Relaxed structures from a DFT study of interstitial N at the coincidence interface of tetragonal MoSi2(110) with Ti(0001)

They can include metastable forms and reference structures, such as a clean host or a free molecule. Learned potentials proposed many of the starting structures, and made any amorphous part.

A slab (Mo24NSi48Ti36, net moment 9.1 μB), relaxed in r2SCAN with the first 21 atoms held:
109
Lattice="9.0347 0 0 4.4959 7.8367 0 0 0 33.43" pbc="T T F"
Ti 10.516 4.363 13.016
Ti 2.945 1.771 13.257
Ti 9.066 1.794 13.306
Ti 4.446 4.381 13.315
Ti 7.566 4.384 13.306
Ti 8.995 6.923 13.257
Ti 12.007 6.926 13.315
Ti 5.987 1.74 13.469
Ti 5.987 6.973 13.479
Si 1.507 1.672 15.484
Si 3.769 3 15.485
Si 8.193 3.018 15.507
Si 3.794 5.703 15.51
Si 8.194 5.725 15.484
Si 10.472 7.026 15.485
Mo 10.506 4.357 15.568
Mo 3.746 0.442 15.699
Mo 8.253 0.444 15.681
Mo 5.991 4.351 15.681
Si 5.982 1.737 15.907
Si 6.004 6.983 15.912
N 12.578 6.651 6.338
Ti 10.793 7.677 6.402
Ti 7.655 7.809 6.539
Ti 0.248 0.339 6.562
Ti 4.637 2.536 6.563
Ti 7.465 2.65 6.555
Ti 10.328 2.729 6.568
Ti 2.838 4.842 6.566
Ti 8.938 5.294 6.592
Ti 5.46 5.543 6.66
Ti 12.298 6.823 8.55
Ti 2.91 1.803 8.595
Ti 7.374 4.393 8.64
Ti 6.084 1.599 8.704
Ti 9.184 7.048 8.7
Ti 8.939 1.826 8.835
Ti 4.505 4.218 8.798
Ti 10.408 4.366 8.795
Ti 6.139 7.041 8.778
Ti 1.559 2.563 10.996
Ti 8.894 5.236 10.977
Ti 12.048 5.277 10.988
Ti 2.981 0.017 11.074
Ti 4.532 2.514 11.086
Ti 7.441 2.691 11.104
Ti 5.998 5.299 11.1
Ti 4.523 7.804 11.078
Ti 10.644 7.835 11.056
Si 9.394 3.713 17.791
Si 11.622 5.003 17.792
Si 4.844 1.078 17.946
Si 9.387 1.1 17.863
Mo 2.607 2.403 17.864
Mo 7.149 2.414 17.922
Si 4.858 3.71 17.861
Si 7.124 5.008 17.863
Mo 4.834 6.305 17.922
Mo 9.376 6.316 17.864
Si 7.14 7.641 17.948
Si 11.629 7.618 17.863
Si 1.489 1.76 20.129
Si 3.72 3.052 20.129
Mo 10.508 4.359 20.135
Si 8.262 5.666 20.129
Si 10.493 6.957 20.129
Mo 3.744 0.441 20.165
Mo 8.261 0.44 20.151
Si 6.014 1.756 20.161
Si 8.255 3.054 20.151
Mo 5.991 4.359 20.151
Si 3.727 5.664 20.152
Si 5.968 6.962 20.161
Si 4.865 1.091 22.416
Si 9.38 1.09 22.405
Mo 2.608 2.399 22.405
Mo 7.128 2.401 22.41
Si 4.87 3.711 22.405
Si 9.392 3.713 22.402
Si 7.112 5.007 22.405
Si 11.624 5.005 22.402
Mo 4.854 6.317 22.41
Mo 9.373 6.318 22.405
Si 7.117 7.627 22.416
Si 11.636 7.628 22.405
Mo 3.743 0.441 24.655
Mo 8.26 0.441 24.653
Si 1.497 1.756 24.689
Si 6.016 1.757 24.692
Si 3.719 3.044 24.689
Si 8.238 3.044 24.691
Mo 5.991 4.359 24.653
Mo 10.508 4.359 24.653
Si 3.744 5.674 24.691
Si 8.263 5.674 24.689
Si 5.966 6.961 24.692
Si 10.485 6.961 24.689
Mo 2.608 2.4 26.846
Mo 7.126 2.4 26.847
Mo 4.856 6.318 26.847
Mo 9.374 6.318 26.846
Si 4.843 1.077 26.925
Si 9.36 1.077 26.923
Si 4.891 3.722 26.923
Si 9.409 3.722 26.924
Si 7.091 4.996 26.923
Si 11.608 4.996 26.924
Si 7.139 7.64 26.925
Si 11.657 7.64 26.923

A slab (Mo24NSi48Ti36, net moment 7.9 μB), relaxed in r2SCAN with the first 21 atoms held:
109
Lattice="9.0347 0 0 4.4959 7.8367 0 0 0 33.43" pbc="T T F"
Ti 10.516 4.363 13.016
Ti 2.945 1.771 13.257
Ti 9.066 1.794 13.306
Ti 4.446 4.381 13.315
Ti 7.566 4.384 13.306
Ti 8.995 6.923 13.257
Ti 12.007 6.926 13.315
Ti 5.987 1.74 13.469
Ti 5.987 6.973 13.479
Si 1.507 1.672 15.484
Si 3.769 3 15.485
Si 8.193 3.018 15.507
Si 3.794 5.703 15.51
Si 8.194 5.725 15.484
Si 10.472 7.026 15.485
Mo 10.506 4.357 15.568
Mo 3.746 0.442 15.699
Mo 8.253 0.444 15.681
Mo 5.991 4.351 15.681
Si 5.982 1.737 15.907
Si 6.004 6.983 15.912
N 4.507 6.126 5.521
Ti 3.049 5.271 6.374
Ti 5.946 5.27 6.419
Ti 7.476 2.606 6.532
Ti 4.49 7.781 6.457
Ti 3.022 0.025 6.576
Ti 5.991 0.029 6.595
Ti 1.527 2.599 6.564
Ti 4.503 2.59 6.632
Ti 9.005 5.279 6.601
Ti 10.568 4.369 8.648
Ti 2.993 1.718 8.745
Ti 8.98 1.768 8.68
Ti 7.462 4.32 8.685
Ti 4.486 4.39 8.69
Ti 6.017 6.963 8.72
Ti 8.995 7.033 8.742
Ti 11.996 6.954 8.693
Ti 6.049 1.753 8.762
Ti 10.507 2.601 10.984
Ti 8.985 5.238 10.968
Ti 3.025 5.254 10.983
Ti 6.029 0.053 11.099
Ti 4.544 2.619 11.088
Ti 7.487 2.607 11.116
Ti 6.002 5.288 11.072
Ti 4.535 7.827 11.062
Ti 7.432 7.809 11.092
Si 9.394 3.713 17.791
Si 11.622 5.003 17.791
Si 4.845 1.078 17.946
Si 9.387 1.1 17.863
Mo 2.608 2.402 17.864
Mo 7.149 2.413 17.922
Si 4.858 3.709 17.863
Si 7.124 5.008 17.863
Mo 4.833 6.305 17.922
Mo 9.376 6.316 17.864
Si 7.14 7.64 17.948
Si 11.629 7.617 17.863
Si 1.49 1.76 20.129
Si 3.721 3.052 20.129
Mo 10.509 4.359 20.135
Si 8.263 5.666 20.13
Si 10.494 6.957 20.129
Mo 3.744 0.441 20.165
Mo 8.261 0.44 20.15
Si 6.015 1.756 20.161
Si 8.256 3.054 20.15
Mo 5.991 4.359 20.15
Si 3.727 5.664 20.152
Si 5.969 6.962 20.161
Si 4.866 1.091 22.416
Si 9.382 1.091 22.405
Mo 2.61 2.4 22.404
Mo 7.13 2.402 22.409
Si 4.871 3.711 22.405
Si 9.393 3.713 22.401
Si 7.113 5.008 22.405
Si 11.625 5.006 22.401
Mo 4.855 6.317 22.409
Mo 9.375 6.319 22.404
Si 7.118 7.628 22.416
Si 11.637 7.628 22.405
Mo 3.744 0.441 24.654
Mo 8.261 0.441 24.652
Si 1.498 1.757 24.688
Si 6.017 1.757 24.691
Si 3.72 3.044 24.689
Si 8.239 3.045 24.69
Mo 5.992 4.359 24.652
Mo 10.509 4.359 24.652
Si 3.745 5.674 24.69
Si 8.264 5.675 24.688
Si 5.967 6.962 24.692
Si 10.486 6.962 24.689
Mo 2.609 2.4 26.845
Mo 7.127 2.401 26.846
Mo 4.857 6.318 26.847
Mo 9.374 6.318 26.845
Si 4.844 1.078 26.924
Si 9.361 1.078 26.923
Si 4.892 3.722 26.922
Si 9.41 3.723 26.923
Si 7.091 4.997 26.923
Si 11.609 4.996 26.923
Si 7.14 7.641 26.925
Si 11.657 7.641 26.922

A slab (Mo24NSi48Ti36, net moment 8.9 μB), relaxed in r2SCAN with the first 21 atoms held:
109
Lattice="9.0347 0 0 4.4959 7.8367 0 0 0 33.43" pbc="T T F"
Ti 10.516 4.363 13.016
Ti 2.945 1.771 13.257
Ti 9.066 1.794 13.306
Ti 4.446 4.381 13.315
Ti 7.566 4.384 13.306
Ti 8.995 6.923 13.257
Ti 12.007 6.926 13.315
Ti 5.987 1.74 13.469
Ti 5.987 6.973 13.479
Si 1.507 1.672 15.484
Si 3.769 3 15.485
Si 8.193 3.018 15.507
Si 3.794 5.703 15.51
Si 8.194 5.725 15.484
Si 10.472 7.026 15.485
Mo 10.506 4.357 15.568
Mo 3.746 0.442 15.699
Mo 8.253 0.444 15.681
Mo 5.991 4.351 15.681
Si 5.982 1.737 15.907
Si 6.004 6.983 15.912
N 3 1.77 6.265
Ti 4.631 2.72 6.418
Ti 10.39 2.689 6.432
Ti 5.955 5.284 6.527
Ti 9.066 5.296 6.539
Ti 7.5 7.718 6.472
Ti 6.021 0.022 6.599
Ti 8.995 0.019 6.588
Ti 7.519 2.591 6.591
Ti 3.014 5.252 6.679
Ti 3.029 1.805 8.556
Ti 7.491 4.412 8.646
Ti 9.033 1.735 8.746
Ti 5.956 1.766 8.75
Ti 10.47 4.313 8.708
Ti 5.955 6.981 8.74
Ti 9.006 7.007 8.741
Ti 11.998 7.038 8.729
Ti 4.565 4.3 8.752
Ti 2.934 0.028 11.038
Ti 1.529 2.57 10.971
Ti 8.966 5.234 10.988
Ti 12.056 5.277 10.986
Ti 6.058 0.055 11.108
Ti 4.503 2.571 11.065
Ti 7.47 2.647 11.089
Ti 6.037 5.292 11.096
Ti 4.52 7.802 11.118
Si 9.394 3.713 17.791
Si 11.622 5.004 17.792
Si 4.844 1.079 17.946
Si 9.387 1.1 17.863
Mo 2.608 2.403 17.864
Mo 7.149 2.413 17.922
Si 4.858 3.71 17.862
Si 7.123 5.008 17.863
Mo 4.833 6.305 17.922
Mo 9.376 6.316 17.864
Si 7.14 7.641 17.948
Si 11.629 7.618 17.863
Si 1.489 1.76 20.13
Si 3.72 3.052 20.129
Mo 10.508 4.359 20.135
Si 8.262 5.666 20.13
Si 10.493 6.957 20.129
Mo 3.744 0.441 20.165
Mo 8.261 0.44 20.151
Si 6.014 1.756 20.161
Si 8.255 3.054 20.151
Mo 5.991 4.359 20.151
Si 3.727 5.664 20.152
Si 5.968 6.962 20.161
Si 4.865 1.091 22.416
Si 9.38 1.09 22.406
Mo 2.609 2.399 22.405
Mo 7.128 2.401 22.41
Si 4.87 3.711 22.405
Si 9.392 3.713 22.402
Si 7.112 5.007 22.405
Si 11.624 5.005 22.402
Mo 4.854 6.317 22.41
Mo 9.373 6.318 22.405
Si 7.117 7.627 22.416
Si 11.636 7.628 22.405
Mo 3.743 0.441 24.655
Mo 8.26 0.441 24.653
Si 1.497 1.757 24.689
Si 6.016 1.757 24.692
Si 3.719 3.044 24.689
Si 8.238 3.044 24.691
Mo 5.991 4.359 24.653
Mo 10.508 4.359 24.653
Si 3.744 5.674 24.691
Si 8.263 5.674 24.689
Si 5.966 6.961 24.692
Si 10.485 6.961 24.689
Mo 2.608 2.4 26.846
Mo 7.126 2.4 26.847
Mo 4.856 6.318 26.847
Mo 9.374 6.318 26.846
Si 4.843 1.078 26.925
Si 9.36 1.077 26.923
Si 4.891 3.722 26.923
Si 9.409 3.722 26.924
Si 7.091 4.996 26.923
Si 11.608 4.996 26.924
Si 7.139 7.64 26.925
Si 11.656 7.641 26.923

A slab (Mo24NSi48Ti36, net moment 10 μB), relaxed in r2SCAN with the first 21 atoms held:
109
Lattice="9.0347 0 0 4.4959 7.8367 0 0 0 33.43" pbc="T T F"
Ti 10.516 4.363 13.016
Ti 2.945 1.771 13.257
Ti 9.066 1.794 13.306
Ti 4.446 4.381 13.315
Ti 7.566 4.384 13.306
Ti 8.995 6.923 13.257
Ti 12.007 6.926 13.315
Ti 5.987 1.74 13.469
Ti 5.987 6.973 13.479
Si 1.507 1.672 15.484
Si 3.769 3 15.485
Si 8.193 3.018 15.507
Si 3.794 5.703 15.51
Si 8.194 5.725 15.484
Si 10.472 7.026 15.485
Mo 10.506 4.357 15.568
Mo 3.746 0.442 15.699
Mo 8.253 0.444 15.681
Mo 5.991 4.351 15.681
Si 5.982 1.737 15.907
Si 6.004 6.983 15.912
Ti 3.003 0.011 6.523
Ti 6.017 0.016 6.545
Ti 9.03 0.013 6.549
Ti 4.506 2.626 6.544
Ti 7.514 2.624 6.518
Ti 6.002 5.239 6.548
Ti 12.034 5.242 6.516
Ti 10.524 2.615 6.554
Ti 9.003 5.243 6.553
Ti 3.015 1.727 8.69
Ti 6.021 1.761 8.713
Ti 8.976 1.75 8.697
Ti 7.484 4.328 8.695
Ti 4.489 4.363 8.692
Ti 10.537 4.376 8.663
Ti 6.002 6.981 8.717
Ti 8.992 7.006 8.691
Ti 12.012 6.974 8.69
Ti 10.521 2.594 10.977
Ti 8.983 5.248 10.977
Ti 3.027 5.259 11.002
Ti 6.027 0.051 11.085
Ti 4.54 2.614 11.085
Ti 7.48 2.605 11.106
Ti 6.004 5.293 11.096
Ti 4.538 7.822 11.097
Ti 7.442 7.815 11.077
Si 9.394 3.714 17.791
Si 11.621 5.003 17.791
Si 4.844 1.078 17.946
Si 9.387 1.099 17.863
Mo 2.608 2.402 17.864
Mo 7.149 2.414 17.922
Si 4.858 3.71 17.862
Si 7.124 5.008 17.863
Mo 4.833 6.304 17.922
Mo 9.376 6.316 17.864
Si 7.14 7.64 17.948
Si 11.629 7.617 17.863
Si 1.489 1.76 20.129
Si 3.719 3.052 20.128
Si 8.256 3.054 20.15
Mo 10.509 4.359 20.134
Si 8.264 5.666 20.13
Si 10.494 6.957 20.129
Mo 3.744 0.441 20.166
Mo 8.26 0.44 20.15
Si 6.015 1.756 20.16
Mo 5.99 4.359 20.152
Si 3.725 5.664 20.151
Si 5.967 6.962 20.162
Si 4.866 1.089 22.412
Si 9.377 1.089 22.405
Mo 2.606 2.401 22.404
Mo 7.131 2.4 22.409
Si 4.87 3.712 22.401
Si 9.396 3.714 22.401
Si 7.113 5.008 22.405
Si 11.623 5.004 22.407
Mo 4.85 6.319 22.412
Mo 9.377 6.316 22.407
Si 7.116 7.626 22.415
Si 11.637 7.629 22.41
Mo 3.741 0.434 24.644
Mo 5.993 4.365 24.642
Mo 8.25 0.442 24.672
Si 1.488 1.747 24.684
Si 6.009 1.768 24.679
Si 3.725 3.033 24.677
Si 8.247 3.054 24.686
Mo 10.519 4.357 24.671
Si 3.746 5.665 24.694
Si 8.263 5.671 24.686
Si 5.966 6.964 24.689
Si 10.483 6.97 24.692
Mo 2.605 2.343 26.83
Mo 7.13 2.456 26.831
Mo 9.4 6.335 26.85
Si 4.832 1.103 26.924
Si 4.903 3.696 26.922
Si 7.09 5.058 26.895
Mo 4.829 6.301 26.851
Si 7.14 7.578 26.896
Si 7.115 0.02 26.954
Si 9.357 1.115 26.969
Si 9.412 3.685 26.97
Si 11.653 4.779 26.954
N 11.631 6.318 27.75
